Relaxed crystal structures

LiBO2 (Pna21), relaxed in PBE0:
{"group": "Pna2_1", "cell": {"a": 4.476, "b": 5.852, "c": 4.361}, "sites": [["Li", "4a", 0.0683, 0.1229, 0.01], ["B", "4a", 0.0585, 0.625, -0.0053], ["O", "4a", 0.0346, 0.5809, 0.6609], ["O", "4a", 0.1232, 0.1717, 0.5733]]}

LiBO2 (Cc), relaxed in r2SCAN:
{"group": "Cc", "cell": {"a": 14.016, "b": 5.888, "c": 4.448, "beta": 110.68}, "sites": [["Li", "4a", 0.0033, 0.8744, 0.341], ["Li", "4a", 0.1693, 0.3739, 0.9705], ["Li", "4a", 0.338, 0.1267, 0.0314], ["B", "4a", -0.0001, 0.3744, 0.3367], ["B", "4a", 0.1668, 0.8755, 0.9646], ["B", "4a", 0.3331, 0.6252, 0.0318], ["O", "4a", 0.0558, 0.1701, 0.3003], ["O", "4a", 0.0265, 0.5792, 0.1862], ["O", "4a", 0.2222, 0.6692, 0.9329], ["O", "4a", 0.1929, 0.0787, 0.8136], ["O", "4a", 0.3887, 0.8308, 0.1875], ["O", "4a", 0.3597, 0.4214, 0.2415]]}
